Relaxed structures from a DFT study of an adlayer of NH on Ru(10-11)

They can include metastable forms and reference structures, such as a clean host or a free molecule. Learned potentials proposed many of the starting structures, and made any amorphous part.

A slab (H12N12Ru56), relaxed in rev-vdW-DF2 with the first 28 atoms held:
80
Lattice="9.7555 0 0 -4.8777 9.4871 0 0 0 22.5" pbc="T T F"
Ru 3.493 0 6
Ru 8.371 1.355 6
Ru 3.493 2.711 6
Ru -1.385 4.066 6
Ru 3.493 5.421 6
Ru -1.385 6.777 6
Ru 3.493 8.132 6
Ru 0.866 0 6.343
Ru 5.743 1.355 6.343
Ru 0.866 2.711 6.343
Ru 5.744 4.066 6.343
Ru 0.866 5.421 6.343
Ru 5.744 6.777 6.343
Ru 0.866 8.132 6.343
Ru 7.241 0 8.058
Ru 2.363 1.355 8.058
Ru 7.241 2.711 8.058
Ru 2.363 4.066 8.058
Ru -2.515 5.421 8.058
Ru 2.363 6.777 8.058
Ru -2.515 8.132 8.058
Ru 4.614 0 8.401
Ru -0.264 1.355 8.401
Ru 4.614 2.711 8.401
Ru -0.264 4.066 8.401
Ru 4.614 5.421 8.401
Ru -0.264 6.777 8.401
Ru 4.614 8.132 8.401
Ru 1.232 0.011 10.133
Ru 6.088 1.36 10.127
Ru 1.235 2.707 10.135
Ru 6.091 4.062 10.1
Ru 1.219 5.43 10.107
Ru 6.098 6.774 10.108
Ru 1.212 8.149 10.098
Ru 8.35 2.726 10.427
Ru -1.393 5.412 10.405
Ru 3.482 6.791 10.411
Ru 3.469 9.476 10.431
Ru 3.476 1.356 10.472
Ru 3.486 4.063 10.467
Ru -1.398 8.141 10.461
Ru 0.1 1.353 12.221
Ru 0.104 4.09 12.236
Ru 4.964 5.404 12.161
Ru 0.084 6.804 12.151
Ru 4.968 8.111 12.243
Ru 2.376 5.358 12.425
Ru -2.496 6.86 12.415
Ru 7.367 1.363 12.464
Ru 7.344 4.154 12.465
Ru 2.445 8.055 12.476
Ru 5.004 2.76 12.582
Ru 0.118 9.471 12.568
Ru 2.309 2.73 12.718
Ru -2.561 9.47 12.724
N -1.206 2.777 13.382
N -1.204 5.617 13.363
N 3.678 6.607 13.366
N 3.66 9.433 13.386
N 5.755 4.306 13.638
N 0.837 7.912 13.626
N 5.88 1.358 13.718
N 1.435 4.227 13.738
N -3.444 7.968 13.732
N 1.339 1.352 13.77
N 3.697 2.734 14.115
N -1.18 9.463 14.102
H -1.064 2.755 14.402
H -1.075 5.61 14.384
H 3.812 6.637 14.386
H 3.804 9.459 14.405
H 3.706 0.946 14.508
H 3.691 3.644 14.61
H 0.626 7.856 14.633
H 5.81 1.359 14.745
H 1.24 4.237 14.748
H 5.68 4.398 14.661
H 1.15 1.356 14.782
H -3.566 7.956 14.753

A slab (H12N12Ru56), relaxed in rev-vdW-DF2 with the first 28 atoms held:
80
Lattice="9.7555 0 0 -4.8777 9.4871 0 0 0 22.5" pbc="T T F"
Ru 3.493 0 6
Ru 8.371 1.355 6
Ru 3.493 2.711 6
Ru -1.385 4.066 6
Ru 3.493 5.421 6
Ru -1.385 6.777 6
Ru 3.493 8.132 6
Ru 0.866 0 6.343
Ru 5.743 1.355 6.343
Ru 0.866 2.711 6.343
Ru 5.744 4.066 6.343
Ru 0.866 5.421 6.343
Ru 5.744 6.777 6.343
Ru 0.866 8.132 6.343
Ru 7.241 0 8.058
Ru 2.363 1.355 8.058
Ru 7.241 2.711 8.058
Ru 2.363 4.066 8.058
Ru -2.515 5.421 8.058
Ru 2.363 6.777 8.058
Ru -2.515 8.132 8.058
Ru 4.614 0 8.401
Ru -0.264 1.355 8.401
Ru 4.614 2.711 8.401
Ru -0.264 4.066 8.401
Ru 4.614 5.421 8.401
Ru -0.264 6.777 8.401
Ru 4.614 8.132 8.401
Ru 6.087 1.347 10.118
Ru 1.207 2.726 10.115
Ru 6.105 4.082 10.129
Ru 1.221 5.444 10.086
Ru 6.111 6.78 10.133
Ru 1.225 8.12 10.086
Ru -3.649 9.481 10.129
Ru 3.477 1.359 10.419
Ru 8.355 2.705 10.416
Ru 3.473 4.072 10.42
Ru 3.474 6.775 10.436
Ru 3.479 9.486 10.415
Ru -1.399 5.434 10.456
Ru -1.394 8.123 10.461
Ru 0.039 1.367 12.227
Ru 4.917 2.71 12.221
Ru 0.093 4.124 12.158
Ru 4.948 5.425 12.231
Ru 4.969 8.128 12.21
Ru 0.106 9.443 12.171
Ru 7.269 1.454 12.519
Ru 2.389 2.625 12.518
Ru 2.425 5.378 12.476
Ru 2.449 8.182 12.46
Ru 2.322 0.049 12.642
Ru 7.196 4.029 12.634
Ru 0.095 6.793 12.568
Ru -2.536 6.772 12.707
N 3.878 1.204 13.334
N -1.002 2.877 13.331
N 8.509 0.087 13.388
N 3.635 3.997 13.389
N 3.634 6.778 13.38
N 0.825 5.248 13.633
N 0.868 8.311 13.638
N 1.337 1.446 13.739
N 6.214 2.635 13.735
N 6.284 5.383 13.736
N -3.471 8.169 13.734
N -1.176 6.769 14.143
H 8.677 0.041 14.404
H 4.001 1.307 14.351
H -0.88 2.795 14.35
H 3.798 4.037 14.405
H 3.785 6.783 14.4
H -1.189 7.727 14.544
H 0.613 5.191 14.64
H 1.124 1.401 14.746
H 6.004 2.692 14.742
H -3.692 8.161 14.74
H 0.796 8.398 14.662
H 6.136 5.387 14.755

A slab (H12N12Ru56), relaxed in rev-vdW-DF2 with the first 28 atoms held:
80
Lattice="9.7555 0 0 -4.8777 9.4871 0 0 0 22.5" pbc="T T F"
Ru 3.493 0 6
Ru 8.371 1.355 6
Ru 3.493 2.711 6
Ru -1.385 4.066 6
Ru 3.493 5.421 6
Ru -1.385 6.777 6
Ru 3.493 8.132 6
Ru 0.866 0 6.343
Ru 5.743 1.355 6.343
Ru 0.866 2.711 6.343
Ru 5.744 4.066 6.343
Ru 0.866 5.421 6.343
Ru 5.744 6.777 6.343
Ru 0.866 8.132 6.343
Ru 7.241 0 8.058
Ru 2.363 1.355 8.058
Ru 7.241 2.711 8.058
Ru 2.363 4.066 8.058
Ru -2.515 5.421 8.058
Ru 2.363 6.777 8.058
Ru -2.515 8.132 8.058
Ru 4.614 0 8.401
Ru -0.264 1.355 8.401
Ru 4.614 2.711 8.401
Ru -0.264 4.066 8.401
Ru 4.614 5.421 8.401
Ru -0.264 6.777 8.401
Ru 4.614 8.132 8.401
Ru 1.23 0.013 10.135
Ru 6.09 1.375 10.089
Ru 1.246 2.722 10.134
Ru 6.115 4.053 10.101
Ru 1.234 5.418 10.129
Ru 6.064 6.745 10.14
Ru 1.205 8.146 10.097
Ru 8.355 0.019 10.408
Ru 3.471 1.372 10.45
Ru 8.359 2.701 10.431
Ru -1.39 5.427 10.414
Ru 3.465 6.788 10.438
Ru -1.4 8.107 10.421
Ru 3.508 4.074 10.479
Ru 4.934 0.06 12.147
Ru 4.924 8.127 12.144
Ru 0.147 4.069 12.164
Ru 0.069 1.364 12.261
Ru 4.995 5.405 12.306
Ru 0.07 6.771 12.265
Ru 7.401 4.098 12.446
Ru 2.354 8.079 12.405
Ru 7.301 1.296 12.475
Ru 4.992 2.711 12.538
Ru -2.483 6.881 12.528
Ru -2.589 9.449 12.644
Ru 2.346 2.703 12.724
Ru 2.352 5.465 12.689
N -1.01 8.279 13.345
N -1.245 2.667 13.394
N -1.267 5.532 13.424
N 3.635 9.345 13.352
N 5.691 1.165 13.621
N 5.857 4.16 13.611
N 1.374 4.099 13.738
N 1.453 6.929 13.727
N -3.61 8.02 13.709
N 1.409 1.313 13.766
N 3.863 5.675 13.968
N 3.725 2.749 14.113
H 3.87 6.639 14.341
H -1.099 2.693 14.413
H -1.111 5.476 14.44
H -0.883 8.216 14.365
H 3.779 9.37 14.372
H 3.736 3.725 14.485
H 5.47 1.135 14.627
H 5.714 4.293 14.621
H 1.153 4.091 14.744
H 1.304 6.931 14.746
H -3.813 8.052 14.716
H 1.254 1.322 14.784

A slab (H13N13Ru56), relaxed in rev-vdW-DF2 with the first 28 atoms held:
82
Lattice="9.7555 0 0 -4.8777 9.4871 0 0 0 22.5" pbc="T T F"
Ru 3.493 0 6
Ru 8.371 1.355 6
Ru 3.493 2.711 6
Ru -1.385 4.066 6
Ru 3.493 5.421 6
Ru -1.385 6.777 6
Ru 3.493 8.132 6
Ru 0.866 0 6.343
Ru 5.743 1.355 6.343
Ru 0.866 2.711 6.343
Ru 5.744 4.066 6.343
Ru 0.866 5.421 6.343
Ru 5.744 6.777 6.343
Ru 0.866 8.132 6.343
Ru 7.241 0 8.058
Ru 2.363 1.355 8.058
Ru 7.241 2.711 8.058
Ru 2.363 4.066 8.058
Ru -2.515 5.421 8.058
Ru 2.363 6.777 8.058
Ru -2.515 8.132 8.058
Ru 4.614 0 8.401
Ru -0.264 1.355 8.401
Ru 4.614 2.711 8.401
Ru -0.264 4.066 8.401
Ru 4.614 5.421 8.401
Ru -0.264 6.777 8.401
Ru 4.614 8.132 8.401
Ru 1.205 0.006 10.118
Ru 6.08 1.36 10.117
Ru 1.219 2.719 10.121
Ru 6.104 4.073 10.108
Ru 1.223 5.427 10.102
Ru 6.103 6.778 10.108
Ru 1.215 8.133 10.123
Ru 8.333 0.006 10.41
Ru 3.454 1.349 10.412
Ru 8.349 2.708 10.405
Ru 3.475 4.077 10.424
Ru -1.4 5.422 10.417
Ru 3.476 6.769 10.42
Ru -1.411 8.132 10.404
Ru 0.053 4.079 12.117
Ru 0.055 6.767 12.118
Ru 4.917 -0.001 12.185
Ru 0.044 1.358 12.187
Ru 4.875 2.715 12.192
Ru 4.969 5.425 12.227
Ru 4.873 8.132 12.192
Ru 7.227 4.025 12.581
Ru -2.529 6.826 12.58
Ru 2.374 0.009 12.746
Ru 7.254 1.353 12.745
Ru 2.372 5.422 12.721
Ru 2.362 2.735 12.78
Ru 2.36 8.113 12.78
N -1.047 2.805 13.331
N -1.045 8.04 13.333
N 8.702 0.019 13.364
N 3.823 1.343 13.363
N 3.83 4.086 13.404
N 3.829 6.761 13.402
N 6.176 -0.001 13.739
N 1.299 1.363 13.744
N 6.194 2.725 13.693
N 1.245 4.114 13.703
N 6.409 5.425 13.701
N 1.248 6.733 13.705
N -3.562 8.124 13.693
H -0.834 2.795 14.34
H -0.831 8.049 14.342
H 8.916 0.006 14.373
H 4.036 1.352 14.371
H 4.04 4.087 14.414
H 4.039 6.757 14.412
H 5.896 0.013 14.732
H 1.02 1.349 14.737
H 5.998 2.78 14.703
H 1.004 4.139 14.704
H 6.181 5.421 14.707
H 1.007 6.703 14.705
H -3.757 8.066 14.702

A slab (H13N13Ru56), relaxed in rev-vdW-DF2 with the first 28 atoms held:
82
Lattice="9.7555 0 0 -4.8777 9.4871 0 0 0 22.5" pbc="T T F"
Ru 3.493 0 6
Ru 8.371 1.355 6
Ru 3.493 2.711 6
Ru -1.385 4.066 6
Ru 3.493 5.421 6
Ru -1.385 6.777 6
Ru 3.493 8.132 6
Ru 0.866 0 6.343
Ru 5.743 1.355 6.343
Ru 0.866 2.711 6.343
Ru 5.744 4.066 6.343
Ru 0.866 5.421 6.343
Ru 5.744 6.777 6.343
Ru 0.866 8.132 6.343
Ru 7.241 0 8.058
Ru 2.363 1.355 8.058
Ru 7.241 2.711 8.058
Ru 2.363 4.066 8.058
Ru -2.515 5.421 8.058
Ru 2.363 6.777 8.058
Ru -2.515 8.132 8.058
Ru 4.614 0 8.401
Ru -0.264 1.355 8.401
Ru 4.614 2.711 8.401
Ru -0.264 4.066 8.401
Ru 4.614 5.421 8.401
Ru -0.264 6.777 8.401
Ru 4.614 8.132 8.401
Ru 1.226 0.004 10.117
Ru 6.09 1.376 10.121
Ru 1.234 2.717 10.1
Ru 6.088 4.064 10.142
Ru 1.238 5.427 10.102
Ru 6.077 6.759 10.132
Ru 1.224 8.139 10.118
Ru 8.346 0.018 10.405
Ru 3.472 1.356 10.426
Ru -1.393 2.711 10.423
Ru 3.479 4.067 10.442
Ru -1.392 5.422 10.427
Ru 3.464 6.784 10.428
Ru -1.407 8.11 10.402
Ru 4.89 0.005 12.105
Ru 4.891 8.139 12.113
Ru 0.092 1.345 12.196
Ru 4.896 2.703 12.218
Ru 0.102 4.062 12.187
Ru 4.889 5.447 12.208
Ru 0.092 6.795 12.197
Ru 2.342 5.458 12.643
Ru 2.332 8.219 12.615
Ru -2.541 9.423 12.602
Ru 7.31 1.364 12.726
Ru 2.349 2.684 12.65
Ru 7.354 4.069 12.726
Ru -2.431 6.782 12.738
N -0.987 2.695 13.382
N -0.981 5.447 13.385
N -1.05 8.232 13.371
N 3.828 9.411 13.375
N 6.127 0.08 13.656
N 1.444 1.298 13.706
N 6.254 2.735 13.667
N 1.417 4.07 13.696
N 6.254 5.409 13.652
N 1.441 6.843 13.709
N -3.615 8.075 13.662
N 3.832 2.696 13.927
N 3.827 5.5 13.941
H 3.901 3.665 14.333
H -0.789 2.701 14.392
H -0.775 5.436 14.394
H 3.889 6.438 14.384
H -0.83 8.226 14.377
H 4.05 9.438 14.38
H 5.917 2.7 14.638
H 5.927 5.377 14.625
H 5.896 0.083 14.659
H 1.262 1.306 14.72
H 1.26 4.072 14.714
H 1.223 6.823 14.716
H -3.799 8.129 14.673

A slab (H13N13Ru56), relaxed in rev-vdW-DF2 with the first 28 atoms held:
82
Lattice="9.7555 0 0 -4.8777 9.4871 0 0 0 22.5" pbc="T T F"
Ru 3.493 0 6
Ru 8.371 1.355 6
Ru 3.493 2.711 6
Ru -1.385 4.066 6
Ru 3.493 5.421 6
Ru -1.385 6.777 6
Ru 3.493 8.132 6
Ru 0.866 0 6.343
Ru 5.743 1.355 6.343
Ru 0.866 2.711 6.343
Ru 5.744 4.066 6.343
Ru 0.866 5.421 6.343
Ru 5.744 6.777 6.343
Ru 0.866 8.132 6.343
Ru 7.241 0 8.058
Ru 2.363 1.355 8.058
Ru 7.241 2.711 8.058
Ru 2.363 4.066 8.058
Ru -2.515 5.421 8.058
Ru 2.363 6.777 8.058
Ru -2.515 8.132 8.058
Ru 4.614 0 8.401
Ru -0.264 1.355 8.401
Ru 4.614 2.711 8.401
Ru -0.264 4.066 8.401
Ru 4.614 5.421 8.401
Ru -0.264 6.777 8.401
Ru 4.614 8.132 8.401
Ru 1.245 0.008 10.106
Ru 6.097 1.359 10.128
Ru 1.231 2.73 10.108
Ru 6.117 4.06 10.109
Ru 1.245 5.421 10.096
Ru 6.114 6.773 10.128
Ru 1.202 8.139 10.132
Ru 3.481 1.377 10.436
Ru -1.392 2.713 10.422
Ru 3.492 4.061 10.426
Ru -1.384 5.417 10.444
Ru 3.48 6.782 10.403
Ru -1.411 8.118 10.444
Ru 3.486 9.484 10.397
Ru 0.06 1.386 12.122
Ru 4.932 5.393 12.137
Ru 4.823 0.004 12.218
Ru 0.068 4.059 12.245
Ru 4.921 8.143 12.18
Ru 4.95 2.729 12.262
Ru -0.041 6.783 12.306
Ru 2.268 0.022 12.631
Ru 7.259 1.312 12.553
Ru 2.349 2.725 12.63
Ru 7.221 4.071 12.625
Ru 2.356 5.502 12.568
Ru -2.579 6.76 12.698
Ru 2.431 8.125 12.714
N 8.723 0.088 13.346
N 3.86 6.695 13.328
N 6.225 0.002 13.612
N 1.307 1.426 13.679
N 6.393 2.655 13.678
N 1.496 4.132 13.671
N 6.184 5.352 13.707
N 1.367 6.789 13.702
N -3.549 8.152 13.712
N -1.095 6.78 13.834
N -1.043 4.058 13.913
N 3.752 0.049 13.97
N 3.841 2.741 13.954
H 4.048 6.709 14.339
H 8.928 0.088 14.355
H 3.848 0.978 14.45
H -0.986 3.149 14.414
H 3.89 3.661 14.429
H -1.04 8.68 14.544
H 6.03 0.051 14.618
H 1.161 1.435 14.698
H 6.123 2.657 14.671
H 1.206 4.157 14.658
H 6.047 5.311 14.726
H 1.097 6.714 14.692
H -3.744 8.188 14.722

A slab (H13N13Ru56), relaxed in rev-vdW-DF2 with the first 28 atoms held:
82
Lattice="9.7555 0 0 -4.8777 9.4871 0 0 0 22.5" pbc="T T F"
Ru 3.493 0 6
Ru 8.371 1.355 6
Ru 3.493 2.711 6
Ru -1.385 4.066 6
Ru 3.493 5.421 6
Ru -1.385 6.777 6
Ru 3.493 8.132 6
Ru 0.866 0 6.343
Ru 5.743 1.355 6.343
Ru 0.866 2.711 6.343
Ru 5.744 4.066 6.343
Ru 0.866 5.421 6.343
Ru 5.744 6.777 6.343
Ru 0.866 8.132 6.343
Ru 7.241 0 8.058
Ru 2.363 1.355 8.058
Ru 7.241 2.711 8.058
Ru 2.363 4.066 8.058
Ru -2.515 5.421 8.058
Ru 2.363 6.777 8.058
Ru -2.515 8.132 8.058
Ru 4.614 0 8.401
Ru -0.264 1.355 8.401
Ru 4.614 2.711 8.401
Ru -0.264 4.066 8.401
Ru 4.614 5.421 8.401
Ru -0.264 6.777 8.401
Ru 4.614 8.132 8.401
Ru 1.241 -0.001 10.124
Ru 6.097 1.362 10.124
Ru 1.244 2.732 10.109
Ru 6.122 4.066 10.102
Ru 1.243 5.429 10.101
Ru 6.125 6.767 10.116
Ru 1.237 8.126 10.102
Ru 8.369 0.002 10.391
Ru 3.479 1.366 10.436
Ru -1.386 2.711 10.419
Ru 3.498 4.073 10.437
Ru -1.38 5.422 10.438
Ru 3.494 6.775 10.416
Ru -1.389 8.122 10.436
Ru 0.046 1.374 12.143
Ru 4.916 8.12 12.139
Ru 4.792 0.004 12.256
Ru 4.942 2.71 12.262
Ru 0.048 4.059 12.268
Ru 4.93 5.439 12.271
Ru 0.065 6.793 12.273
Ru 2.36 8.191 12.546
Ru 7.25 1.316 12.562
Ru 2.314 2.709 12.62
Ru 7.221 4.06 12.61
Ru 2.341 5.444 12.615
Ru -2.555 6.806 12.634
Ru 2.25 0.009 12.671
N 8.718 0.004 13.313
N 6.213 0.007 13.617
N 1.289 1.409 13.708
N 6.373 2.668 13.684
N 1.435 4.092 13.686
N 6.319 5.414 13.687
N 1.497 6.841 13.688
N -3.591 8.1 13.707
N 3.745 0.06 13.903
N 3.813 2.697 13.891
N -1.059 4.073 13.933
N 3.822 5.434 13.931
N -1.06 6.771 13.87
H 8.913 0.001 14.323
H 3.836 1.027 14.368
H 3.88 3.622 14.4
H -0.991 5.844 14.384
H -0.997 3.189 14.472
H 3.889 6.316 14.471
H 1.141 9.461 14.625
H 1.155 1.44 14.727
H 6.112 2.676 14.679
H 1.251 4.108 14.697
H 6.14 5.394 14.699
H 1.228 6.852 14.681
H -3.72 8.075 14.729

A slab (H14N14Ru56), relaxed in rev-vdW-DF2 with the first 28 atoms held:
84
Lattice="9.7555 0 0 -4.8777 9.4871 0 0 0 22.5" pbc="T T F"
Ru 3.493 0 6
Ru 8.371 1.355 6
Ru 3.493 2.711 6
Ru -1.385 4.066 6
Ru 3.493 5.421 6
Ru -1.385 6.777 6
Ru 3.493 8.132 6
Ru 0.866 0 6.343
Ru 5.743 1.355 6.343
Ru 0.866 2.711 6.343
Ru 5.744 4.066 6.343
Ru 0.866 5.421 6.343
Ru 5.744 6.777 6.343
Ru 0.866 8.132 6.343
Ru 7.241 0 8.058
Ru 2.363 1.355 8.058
Ru 7.241 2.711 8.058
Ru 2.363 4.066 8.058
Ru -2.515 5.421 8.058
Ru 2.363 6.777 8.058
Ru -2.515 8.132 8.058
Ru 4.614 0 8.401
Ru -0.264 1.355 8.401
Ru 4.614 2.711 8.401
Ru -0.264 4.066 8.401
Ru 4.614 5.421 8.401
Ru -0.264 6.777 8.401
Ru 4.614 8.132 8.401
Ru 1.252 0.007 10.095
Ru 6.129 1.363 10.095
Ru 1.252 2.718 10.095
Ru 6.129 4.073 10.095
Ru 1.252 5.429 10.095
Ru 6.129 6.784 10.095
Ru 1.252 8.139 10.095
Ru 3.499 1.351 10.426
Ru -1.379 2.706 10.427
Ru 3.499 4.061 10.427
Ru -1.379 5.417 10.426
Ru 3.499 6.772 10.426
Ru -1.378 8.127 10.427
Ru 3.499 9.482 10.427
Ru 0.023 1.348 12.263
Ru 4.901 2.703 12.263
Ru 0.023 4.058 12.263
Ru 4.901 5.414 12.263
Ru 0.023 6.769 12.263
Ru 4.901 8.124 12.263
Ru 0.023 9.48 12.263
Ru 7.189 1.334 12.604
Ru 2.311 2.689 12.604
Ru 7.189 4.044 12.604
Ru 2.312 5.4 12.604
Ru -2.566 6.755 12.604
Ru 2.311 8.11 12.604
Ru -2.566 9.465 12.604
N 1.407 1.335 13.683
N 6.285 2.691 13.683
N 1.407 4.046 13.683
N 6.284 5.401 13.683
N 1.407 6.757 13.683
N -3.471 8.112 13.683
N 1.407 9.467 13.683
N 8.671 1.323 13.893
N 3.793 2.679 13.892
N -1.085 4.034 13.892
N 3.793 5.389 13.893
N -1.085 6.745 13.893
N 3.793 8.1 13.892
N -1.085 9.455 13.892
H 8.734 0.38 14.376
H 3.856 1.735 14.377
H -1.021 3.091 14.376
H 3.857 4.445 14.376
H -1.022 5.801 14.376
H 3.856 7.157 14.376
H -1.021 8.512 14.376
H 1.223 1.344 14.694
H 6.102 2.699 14.694
H 1.226 4.054 14.695
H 6.102 5.41 14.694
H 1.224 6.765 14.694
H -3.652 8.12 14.695
H 1.225 9.475 14.694

A slab (H14N14Ru56), relaxed in rev-vdW-DF2 with the first 28 atoms held:
84
Lattice="9.7555 0 0 -4.8777 9.4871 0 0 0 22.5" pbc="T T F"
Ru 3.493 0 6
Ru 8.371 1.355 6
Ru 3.493 2.711 6
Ru -1.385 4.066 6
Ru 3.493 5.421 6
Ru -1.385 6.777 6
Ru 3.493 8.132 6
Ru 0.866 0 6.343
Ru 5.743 1.355 6.343
Ru 0.866 2.711 6.343
Ru 5.744 4.066 6.343
Ru 0.866 5.421 6.343
Ru 5.744 6.777 6.343
Ru 0.866 8.132 6.343
Ru 7.241 0 8.058
Ru 2.363 1.355 8.058
Ru 7.241 2.711 8.058
Ru 2.363 4.066 8.058
Ru -2.515 5.421 8.058
Ru 2.363 6.777 8.058
Ru -2.515 8.132 8.058
Ru 4.614 0 8.401
Ru -0.264 1.355 8.401
Ru 4.614 2.711 8.401
Ru -0.264 4.066 8.401
Ru 4.614 5.421 8.401
Ru -0.264 6.777 8.401
Ru 4.614 8.132 8.401
Ru 1.216 0.005 10.107
Ru 6.093 1.361 10.107
Ru 1.216 2.716 10.107
Ru 6.094 4.071 10.107
Ru 1.216 5.426 10.107
Ru 6.093 6.782 10.107
Ru 1.216 8.137 10.107
Ru 8.341 0.002 10.407
Ru 3.464 1.357 10.407
Ru 8.341 2.712 10.407
Ru 3.464 4.067 10.407
Ru -1.414 5.423 10.407
Ru 3.463 6.778 10.407
Ru -1.414 8.133 10.407
Ru 4.923 0.002 12.172
Ru 0.045 1.357 12.172
Ru 4.923 2.712 12.171
Ru 0.045 4.067 12.172
Ru 4.923 5.423 12.172
Ru 0.045 6.778 12.171
Ru 4.923 8.134 12.172
Ru 2.383 0 12.739
Ru 7.261 1.355 12.739
Ru 2.383 2.711 12.739
Ru 7.261 4.066 12.739
Ru 2.383 5.421 12.739
Ru -2.495 6.777 12.739
Ru 2.383 8.132 12.739
N 8.71 0 13.358
N 3.832 1.356 13.357
N -1.045 2.711 13.358
N 3.832 4.066 13.358
N -1.046 5.422 13.357
N 3.833 6.777 13.358
N -1.045 8.132 13.358
N 6.188 0.001 13.717
N 1.31 1.356 13.717
N 6.188 2.711 13.716
N 1.311 4.067 13.717
N 6.188 5.422 13.717
N 1.31 6.777 13.716
N -3.567 8.133 13.716
H 8.931 0 14.366
H 4.053 1.355 14.366
H -0.825 2.71 14.366
H 4.053 4.066 14.366
H -0.824 5.422 14.366
H 4.053 6.776 14.366
H -0.825 8.131 14.366
H 5.928 0.003 14.714
H 1.049 1.358 14.714
H 5.926 2.714 14.713
H 1.05 4.069 14.714
H 5.927 5.425 14.714
H 1.048 6.78 14.713
H -3.829 8.135 14.713

A slab (H15N15Ru56), relaxed in rev-vdW-DF2 with the first 28 atoms held:
86
Lattice="9.7555 0 0 -4.8777 9.4871 0 0 0 22.5" pbc="T T F"
Ru 3.493 0 6
Ru 8.371 1.355 6
Ru 3.493 2.711 6
Ru -1.385 4.066 6
Ru 3.493 5.421 6
Ru -1.385 6.777 6
Ru 3.493 8.132 6
Ru 0.866 0 6.343
Ru 5.743 1.355 6.343
Ru 0.866 2.711 6.343
Ru 5.744 4.066 6.343
Ru 0.866 5.421 6.343
Ru 5.744 6.777 6.343
Ru 0.866 8.132 6.343
Ru 7.241 0 8.058
Ru 2.363 1.355 8.058
Ru 7.241 2.711 8.058
Ru 2.363 4.066 8.058
Ru -2.515 5.421 8.058
Ru 2.363 6.777 8.058
Ru -2.515 8.132 8.058
Ru 4.614 0 8.401
Ru -0.264 1.355 8.401
Ru 4.614 2.711 8.401
Ru -0.264 4.066 8.401
Ru 4.614 5.421 8.401
Ru -0.264 6.777 8.401
Ru 4.614 8.132 8.401
Ru 1.229 0.01 10.091
Ru 6.107 1.357 10.093
Ru 1.223 2.719 10.108
Ru 6.084 4.072 10.117
Ru 1.213 5.428 10.139
Ru 6.083 6.783 10.118
Ru 1.222 8.135 10.11
Ru 8.35 0.004 10.402
Ru 3.473 1.352 10.398
Ru 8.348 2.725 10.402
Ru 3.45 4.07 10.414
Ru -1.411 5.424 10.413
Ru 3.45 6.772 10.41
Ru -1.408 8.119 10.403
Ru 0.041 1.365 12.154
Ru 4.917 2.706 12.16
Ru 0.06 4.073 12.179
Ru 4.891 5.426 12.195
Ru 0.063 6.774 12.179
Ru 4.918 8.136 12.161
Ru 0.041 9.484 12.153
Ru 2.385 0.004 12.711
Ru 7.262 1.359 12.712
Ru 2.391 2.713 12.73
Ru 7.257 4.095 12.745
Ru -2.494 6.755 12.744
Ru 2.392 8.132 12.736
N -1.063 2.706 13.341
Ru 2.454 5.428 13.298
N -1.063 8.143 13.34
N 8.707 0.018 13.354
N 3.829 1.343 13.356
N 3.899 3.957 13.387
N -1.032 5.422 13.373
N 3.9 6.896 13.394
N 6.192 0.014 13.69
N 1.315 1.349 13.691
N 6.197 2.707 13.693
N 6.167 5.426 13.736
N -3.557 8.144 13.692
N 1.247 3.971 13.773
N 1.242 6.88 13.777
H 8.917 0.002 14.364
H 4.039 1.358 14.366
H -0.871 2.686 14.354
H 4.059 3.997 14.427
H -0.811 5.421 14.381
H 4.06 6.865 14.432
H -0.871 8.16 14.352
H 5.949 0.022 14.691
H 1.074 1.343 14.692
H 5.917 2.713 14.683
H 0.972 3.772 14.747
H 5.855 5.427 14.718
H -3.836 8.14 14.683
H 0.977 7.074 14.755
N 3.056 5.433 15.226
H 2.224 5.351 15.845

A slab (H15N15Ru56), relaxed in rev-vdW-DF2 with the first 28 atoms held:
86
Lattice="9.7555 0 0 -4.8777 9.4871 0 0 0 22.5" pbc="T T F"
Ru 3.493 0 6
Ru 8.371 1.355 6
Ru 3.493 2.711 6
Ru -1.385 4.066 6
Ru 3.493 5.421 6
Ru -1.385 6.777 6
Ru 3.493 8.132 6
Ru 0.866 0 6.343
Ru 5.743 1.355 6.343
Ru 0.866 2.711 6.343
Ru 5.744 4.066 6.343
Ru 0.866 5.421 6.343
Ru 5.744 6.777 6.343
Ru 0.866 8.132 6.343
Ru 7.241 0 8.058
Ru 2.363 1.355 8.058
Ru 7.241 2.711 8.058
Ru 2.363 4.066 8.058
Ru -2.515 5.421 8.058
Ru 2.363 6.777 8.058
Ru -2.515 8.132 8.058
Ru 4.614 0 8.401
Ru -0.264 1.355 8.401
Ru 4.614 2.711 8.401
Ru -0.264 4.066 8.401
Ru 4.614 5.421 8.401
Ru -0.264 6.777 8.401
Ru 4.614 8.132 8.401
Ru 1.23 0.017 10.114
Ru 6.125 1.361 10.082
Ru 1.215 2.728 10.117
Ru 1.221 5.436 10.118
Ru 6.096 6.779 10.113
Ru 1.231 8.139 10.095
Ru 6.083 4.068 10.159
Ru 3.479 1.359 10.401
Ru 3.459 4.065 10.427
Ru -1.421 5.417 10.412
Ru 3.469 6.777 10.406
Ru -1.414 8.128 10.401
Ru 3.48 9.481 10.402
Ru 8.339 2.744 10.456
Ru 0.047 1.381 12.115
Ru 0.155 4.087 12.114
Ru 0.075 6.783 12.115
Ru 4.91 2.703 12.162
Ru 4.873 5.373 12.212
Ru 4.945 8.104 12.169
Ru 0.022 9.477 12.166
Ru 7.234 1.274 12.604
Ru 2.37 2.69 12.744
Ru -2.432 6.753 12.719
Ru 2.432 8.113 12.693
Ru -2.515 9.481 12.758
N 8.724 0.076 13.322
Ru 2.457 5.344 13.333
N -1.058 8.131 13.331
N 3.816 1.314 13.386
Ru 7.611 3.834 13.376
N 3.974 3.952 13.434
N -0.917 5.474 13.372
N 3.919 6.845 13.413
N 6.284 5.321 13.646
N 1.248 1.356 13.693
N 6.21 2.542 13.698
N 1.277 6.864 13.689
N -3.547 8.092 13.723
N 1.336 9.441 13.67
N 1.192 3.907 13.778
H 8.925 0.051 14.334
H -0.578 5.577 14.343
H -0.853 8.118 14.341
H 4.034 1.318 14.393
H 4.246 3.934 14.437
H 4.099 6.859 14.438
H 5.88 2.297 14.647
H 5.922 5.472 14.602
H 0.993 1.398 14.689
H 0.678 3.701 14.661
H 1.026 7.037 14.677
H -3.852 8.095 14.707
H 1.151 9.468 14.683
N -1.336 3.487 14.998
N 2.861 5.49 15.253
H 7.96 2.677 15.477
H 2.579 4.607 15.724
